Relaxed crystal structures

Fe (Pm-3n), relaxed in r2SCAN:
{"group": "Pm-3n", "cell": {"a": 4.58}, "sites": [["Fe", "2a", 0, 0, 0], ["Fe", "6c", 0.25, 0, 0.5]]}

Fe (Pmmm), relaxed in r2SCAN:
{"group": "Pmmm", "cell": {"a": 2.808, "b": 4.089, "c": 24.121}, "sites": [["Fe", "1a", 0, 0, 0], ["Fe", "2s", 0.5, 0, 0.0822], ["Fe", "2r", 0, 0.5, 0.067], ["Fe", "2q", 0, 0, 0.1632], ["Fe", "2t", 0.5, 0.5, 0.1589], ["Fe", "2s", 0.5, 0, 0.2462], ["Fe", "2r", 0, 0.5, 0.2455], ["Fe", "2q", 0, 0, 0.3306], ["Fe", "2t", 0.5, 0.5, 0.3305], ["Fe", "2s", 0.5, 0, 0.4154], ["Fe", "2r", 0, 0.5, 0.4151], ["Fe", "1c", 0, 0, 0.5], ["Fe", "1h", 0.5, 0.5, 0.5]]}

Fe (P2/m), relaxed in r2SCAN:
{"group": "P2/m", "cell": {"a": 2.505, "b": 8.204, "c": 21.592, "beta": 93.13}, "sites": [["Fe", "1a", 0, 0, 0], ["Fe", "2k", 0, 0.2492, 0.5], ["Fe", "2m", 0.0057, 0, 0.1162], ["Fe", "2m", 0.11, 0, 0.6632], ["Fe", "2m", 0.2965, 0, 0.4457], ["Fe", "2m", 0.4692, 0, 0.227], ["Fe", "2n", 0.0682, 0.5, 0.6585], ["Fe", "2n", 0.2096, 0.5, 0.1388], ["Fe", "2n", 0.2382, 0.5, 0.9545], ["Fe", "2n", 0.3079, 0.5, 0.4471], ["Fe", "2n", 0.4289, 0.5, 0.7621], ["Fe", "4o", 0.2006, 0.2473, 0.284], ["Fe", "4o", 0.2201, 0.2473, 0.8267], ["Fe", "4o", 0.3384, 0.2404, 0.0582], ["Fe", "4o", 0.3973, 0.2488, 0.6078]]}

Fe (Cm), relaxed in r2SCAN:
{"group": "Cm", "cell": {"a": 16.724, "b": 2.811, "c": 22.305, "beta": 110.01}, "sites": [["Fe", "2a", 0.2558, 0, 0.0465], ["Fe", "2a", 0.8933, 0, 0.0719], ["Fe", "2a", 0.1337, 0, 0.1038], ["Fe", "2a", 0.7661, 0, 0.1374], ["Fe", "2a", 0.3957, 0, 0.1607], ["Fe", "2a", 0.0253, 0, 0.1717], ["Fe", "2a", 0.6543, 0, 0.2019], ["Fe", "2a", 0.2828, 0, 0.2305], ["Fe", "2a", 0.9115, 0, 0.2537], ["Fe", "2a", 0.5391, 0, 0.2715], ["Fe", "2a", 0.1673, 0, 0.2968], ["Fe", "2a", 0.7968, 0, 0.3239], ["Fe", "2a", 0.426, 0, 0.3473], ["Fe", "2a", 0.054, 0, 0.3682], ["Fe", "2a", 0.6823, 0, 0.392], ["Fe", "2a", 0.3115, 0, 0.418], ["Fe", "2a", 0.9403, 0, 0.4415], ["Fe", "2a", 0.5687, 0, 0.4637], ["Fe", "2a", 0.1971, 0, 0.4874], ["Fe", "2a", 0.8259, 0, 0.5122], ["Fe", "2a", 0.4547, 0, 0.5364], ["Fe", "2a", 0.0831, 0, 0.559], ["Fe", "2a", 0.7115, 0, 0.5822], ["Fe", "2a", 0.3404, 0, 0.6069], ["Fe", "2a", 0.9691, 0, 0.6314], ["Fe", "2a", 0.5973, 0, 0.6542], ["Fe", "2a", 0.2258, 0, 0.6768], ["Fe", "2a", 0.8548, 0, 0.7014], ["Fe", "2a", 0.4836, 0, 0.7268], ["Fe", "2a", 0.1117, 0, 0.7491], ["Fe", "2a", 0.7404, 0, 0.7712], ["Fe", "2a", 0.3695, 0, 0.7953], ["Fe", "2a", 0.9986, 0, 0.8231], ["Fe", "2a", 0.6265, 0, 0.844], ["Fe", "2a", 0.2546, 0, 0.8647], ["Fe", "2a", 0.8836, 0, 0.8892], ["Fe", "2a", 0.5133, 0, 0.9214], ["Fe", "2a", 0.1414, 0, 0.9396], ["Fe", "2a", 0.7703, 0, 0.958], ["Fe", "2a", 0.4049, 0, 0.9845]]}

Fe (Fmmm), relaxed in r2SCAN:
{"group": "Fmmm", "cell": {"a": 2.813, "b": 12.197, "c": 44.475}, "sites": [["Fe", "4a", 0, 0, 0], ["Fe", "8h", 0, 0.3334, 0], ["Fe", "8i", 0, 0, 0.4539], ["Fe", "16m", 0, 0.1666, 0.0459], ["Fe", "8i", 0, 0, 0.0923], ["Fe", "16m", 0, 0.3336, 0.0917], ["Fe", "8i", 0, 0, 0.361], ["Fe", "16m", 0, 0.1663, 0.1373], ["Fe", "8i", 0, 0, 0.1874], ["Fe", "16m", 0, 0.3324, 0.1826], ["Fe", "16m", 0, 0.1623, 0.2272]]}
